Relaxed point defects in Ba5Zn2B4O12F2 (C2/c)

Each is one defect in a periodic cell, named by the atoms that it adds and removes. Nearby atoms may have rearranged, and its site needn't be the most stable one. Unless it was free, the lattice is the bulk crystal's, which may come from another functional.

N in place of one O atom (B16Ba20F8NO47Zn8, charge -1), loosely relaxed in r2SCAN:
100
Lattice="2.1526 -7.2866 -7.711 -2.1526 -7.2866 7.711 -12.8953 -3.6433 -0.0125" pbc="T T T"
O -8.719 -10.833 -7.05
N -5.086 -9.988 -6.57
Ba -11.275 -10.42 -5.794
O -2.92 -9.18 -5.714
B -4.166 -9.81 -5.508
Ba -0.496 -10.115 -5.144
F -9.468 -8.66 -5.035
Ba -7.174 -10.235 -4.718
O -0.941 -7.139 -4.509
O -11.086 -12.748 -4.214
O -4.411 -10.267 -4.197
B -0.814 -5.836 -4.088
O -1.87 -4.935 -4.109
Zn -3.835 -12.068 -3.984
Zn -6.882 -6.129 -3.738
O -8.861 -13.221 -3.602
B -9.908 -12.307 -3.632
O 0.383 -5.37 -3.568
O -6.319 -7.926 -3.439
O -9.789 -11.022 -3.151
Ba -3.414 -7.97 -3.151
F -1.199 -9.573 -2.683
O -6.373 -11.972 -2.61
Ba -10.22 -8.093 -2.616
O -6.324 -4.664 -2.598
O -4.053 -5.371 -2.205
O -4.113 -12.633 -2.089
B -6.493 -8.389 -2.148
Ba 0.531 -7.756 -1.944
O -7.707 -8.926 -1.774
B -5.226 -4.793 -1.765
B -5.317 -12.062 -1.732
Ba -1.575 -11.766 -1.291
O -5.424 -8.336 -1.284
Ba -1.649 -4.404 -1.251
F -10.615 -13.183 -1.175
F -10.573 -5.925 -1.165
Ba -8.38 -11.602 -0.791
Ba -8.33 -4.329 -0.755
O -2.042 -7.402 -0.685
O -5.316 -4.395 -0.458
O -5.495 -11.605 -0.438
O -12.172 -16.36 -0.335
O -12.199 -9.057 -0.308
Zn -4.893 -9.816 -0.159
O -2.959 -9.606 -0.239
B -1.91 -8.692 -0.224
O -3.115 -2.198 -0.206
B -1.991 -1.392 -0.221
Zn -5.273 -2.528 0.033
Zn -8.006 -8.41 0.111
B -10.983 -16.818 0.215
O -9.928 -15.917 0.235
Zn -7.942 -15.78 0.186
B -10.997 -9.506 0.217
O -9.94 -8.601 0.208
O -0.723 -9.131 0.34
O -0.808 -1.905 0.313
O -7.484 -13.901 0.368
O -7.383 -6.636 0.43
Ba -4.516 -13.966 0.731
O -10.858 -10.797 0.677
Ba -4.532 -6.645 0.767
F -2.338 -12.3 1.145
O -7.467 -9.884 1.242
F -2.322 -5.036 1.173
Ba -11.296 -13.765 1.262
Ba -11.357 -6.455 1.268
B -7.601 -13.449 1.665
O -5.181 -9.287 1.731
B -7.585 -6.192 1.725
Ba -13.419 -10.429 1.937
O -8.795 -12.885 2.082
B -6.396 -9.82 2.104
O -8.815 -5.676 2.078
O -6.513 -13.52 2.507
Ba -2.642 -10.108 2.584
O -6.532 -6.262 2.607
F -11.651 -8.64 2.7
Ba -9.452 -10.239 3.111
O -3.124 -7.204 3.154
O -6.572 -10.272 3.398
O -13.236 -12.798 3.549
Zn -5.957 -12.066 3.645
B -2.998 -5.915 3.628
O -4.052 -5.01 3.626
Zn -9.089 -6.156 3.976
O -10.976 -13.219 4.077
B -12.044 -12.328 4.075
O -1.806 -5.474 4.18
O -8.474 -7.94 4.269
O -11.922 -11.03 4.516
Ba -5.646 -7.998 4.651
F -3.429 -9.557 5.007
Ba -12.409 -8.093 5.143
B -8.703 -8.389 5.564
Ba -1.623 -7.804 5.795
O -9.93 -8.912 5.889
O -7.652 -8.348 6.449
O -4.169 -7.374 7.016

N in place of one O atom (B16Ba20F8NO47Zn8, charge +1), loosely relaxed in r2SCAN:
100
Lattice="2.1526 -7.2866 -7.711 -2.1526 -7.2866 7.711 -12.8953 -3.6433 -0.0125" pbc="T T T"
O -8.718 -10.84 -7.034
O -5.29 -9.901 -6.452
O -3.02 -9.276 -5.941
Ba 1.602 -6.772 -5.819
B -4.231 -9.824 -5.575
Ba -0.502 -10.141 -5.164
F -9.482 -8.688 -5.066
Ba -7.302 -10.266 -4.631
O -0.988 -7.17 -4.541
O -4.417 -10.27 -4.278
O -11.082 -12.785 -4.198
B -0.855 -5.873 -4.094
O -1.9 -4.958 -4.111
Zn -3.831 -12.062 -3.989
Zn -6.903 -6.183 -3.75
O -8.849 -13.25 -3.59
B -9.895 -12.338 -3.629
O -6.319 -7.98 -3.462
O 0.338 -5.436 -3.544
O -9.773 -11.048 -3.17
Ba -3.445 -7.971 -3.111
F -1.255 -9.575 -2.734
Ba -10.232 -8.079 -2.688
O -6.37 -11.976 -2.593
O -6.379 -4.744 -2.564
B -6.525 -8.399 -2.17
O -4.09 -12.572 -2.089
Ba 0.545 -7.824 -2.054
O -4.08 -5.285 -2.093
O -7.749 -8.946 -1.808
B -5.301 -12.026 -1.728
B -5.302 -4.773 -1.709
Ba -1.562 -11.722 -1.282
Ba -1.588 -4.428 -1.297
F -10.577 -13.183 -1.169
O -5.51 -8.292 -1.245
F -10.538 -5.956 -1.128
Ba -8.342 -11.667 -0.779
O -1.914 -7.31 -0.728
Ba -8.391 -4.321 -0.735
O -5.486 -11.555 -0.437
N -11.746 -8.866 -0.364
O -5.48 -4.315 -0.417
O -12.174 -16.37 -0.329
O -2.985 -2.326 -0.266
O -2.975 -9.444 -0.249
B -1.863 -8.602 -0.24
B -1.938 -1.412 -0.237
Zn -4.879 -9.774 -0.146
Zn -4.919 -2.512 -0.126
Zn -7.809 -8.387 0.048
Zn -7.982 -15.717 0.124
O -10.1 -8.658 0.122
B -10.985 -16.832 0.214
O -9.914 -15.946 0.204
O -0.706 -9.102 0.322
O -0.748 -1.864 0.314
O -7.381 -13.927 0.419
B -10.949 -9.778 0.355
O -7.451 -6.595 0.421
Ba -4.526 -13.882 0.745
Ba -4.507 -6.578 0.764
O -10.842 -10.969 0.881
F -2.339 -12.263 1.138
F -2.245 -5.026 1.152
Ba -11.319 -13.804 1.257
O -7.597 -9.816 1.274
Ba -11.352 -6.437 1.321
B -7.57 -13.484 1.718
O -5.278 -9.257 1.72
B -7.606 -6.165 1.732
O -8.781 -12.94 2.079
Ba -13.449 -10.464 2.057
B -6.483 -9.801 2.108
O -8.812 -5.623 2.11
O -6.512 -13.555 2.595
Ba -2.681 -10.097 2.565
O -6.529 -6.245 2.579
F -11.607 -8.684 2.695
O -3.126 -7.194 3.145
Ba -9.455 -10.296 3.255
O -6.632 -10.296 3.386
O -13.264 -12.811 3.577
B -3.007 -5.905 3.627
O -4.055 -4.999 3.589
Zn -5.982 -12.065 3.713
O -10.985 -13.214 4.045
Zn -9.074 -6.169 3.995
B -12.061 -12.343 4.089
O -1.819 -5.468 4.191
O -8.46 -7.948 4.29
O -11.952 -11.049 4.556
Ba -5.618 -7.975 4.603
F -3.433 -9.56 4.998
Ba -12.405 -8.106 5.136
B -8.65 -8.39 5.586
Ba -14.512 -11.459 5.815
O -9.857 -8.959 5.938
O -7.596 -8.313 6.464
O -4.219 -7.403 7.03

N in place of one O atom (B16Ba20F8NO47Zn8, atomic moments summing to 0.7 μB), loosely relaxed in r2SCAN:
100
Lattice="2.1526 -7.2866 -7.711 -2.1526 -7.2866 7.711 -12.8953 -3.6433 -0.0125" pbc="T T T"
O -8.671 -10.802 -7.011
N -5.193 -9.957 -6.507
O -2.931 -9.346 -5.897
Ba 1.605 -6.779 -5.793
B -4.16 -9.851 -5.527
Ba -0.452 -10.143 -5.121
F -9.492 -8.645 -5.02
Ba -7.315 -10.261 -4.592
O -0.971 -7.173 -4.562
O -11.084 -12.753 -4.172
O -4.407 -10.254 -4.229
B -0.837 -5.881 -4.106
O -1.887 -4.971 -4.118
Zn -3.831 -12.067 -3.967
Zn -6.903 -6.158 -3.754
O -8.844 -13.238 -3.612
B -9.887 -12.322 -3.627
O 0.358 -5.44 -3.556
O -6.321 -7.949 -3.444
O -9.742 -11.026 -3.178
Ba -3.434 -7.945 -3.103
F -1.232 -9.559 -2.708
O -6.375 -11.965 -2.599
Ba -10.258 -8.093 -2.592
O -6.353 -4.684 -2.623
O -4.108 -12.595 -2.077
B -6.504 -8.388 -2.144
O -4.08 -5.314 -2.133
Ba 0.533 -7.781 -1.935
O -7.716 -8.935 -1.779
B -5.286 -4.764 -1.758
B -5.318 -12.037 -1.721
Ba -1.574 -11.736 -1.285
O -5.445 -8.308 -1.271
Ba -1.572 -4.461 -1.289
F -10.586 -13.188 -1.165
F -10.593 -5.918 -1.166
Ba -8.367 -11.61 -0.752
Ba -8.363 -4.37 -0.809
O -2.045 -7.392 -0.708
O -5.458 -4.328 -0.459
O -5.5 -11.583 -0.427
O -12.191 -16.395 -0.329
O -2.974 -9.585 -0.25
O -12.171 -9.088 -0.328
B -1.919 -8.681 -0.241
O -2.959 -2.322 -0.245
B -1.914 -1.407 -0.233
Zn -4.908 -9.788 -0.14
Zn -4.888 -2.542 -0.109
Zn -7.993 -8.411 0.115
B -10.988 -16.806 0.225
O -9.962 -15.868 0.225
Zn -8.02 -15.749 0.193
B -10.975 -9.523 0.221
O -9.924 -8.613 0.221
O -0.728 -9.124 0.312
O -0.718 -1.838 0.32
O -7.425 -13.923 0.397
O -7.398 -6.625 0.434
Ba -4.522 -13.901 0.735
O -10.84 -10.81 0.693
Ba -4.526 -6.615 0.762
F -2.328 -12.297 1.139
F -2.321 -5.022 1.139
Ba -11.333 -13.736 1.266
O -7.454 -9.883 1.252
Ba -11.315 -6.469 1.268
B -7.586 -13.469 1.692
B -7.587 -6.175 1.729
O -5.179 -9.263 1.754
Ba -13.432 -10.422 1.917
O -8.792 -12.91 2.07
B -6.389 -9.813 2.12
O -8.804 -5.645 2.098
O -6.517 -13.54 2.558
Ba -2.651 -10.113 2.565
O -6.524 -6.243 2.602
F -11.645 -8.641 2.695
Ba -9.434 -10.238 3.097
O -3.12 -7.176 3.171
O -6.567 -10.268 3.414
O -13.236 -12.785 3.524
B -2.994 -5.881 3.621
O -4.053 -4.982 3.622
Zn -5.971 -12.062 3.686
Zn -9.068 -6.169 3.994
O -10.989 -13.232 4.101
B -12.048 -12.332 4.074
O -1.796 -5.427 4.151
O -8.476 -7.952 4.317
O -11.928 -11.034 4.518
Ba -5.608 -7.978 4.614
F -3.396 -9.568 5.001
Ba -12.389 -8.092 5.13
B -8.664 -8.407 5.614
Ba -1.625 -7.783 5.776
O -9.88 -8.941 5.977
O -7.591 -8.355 6.474
O -4.208 -7.404 7.012
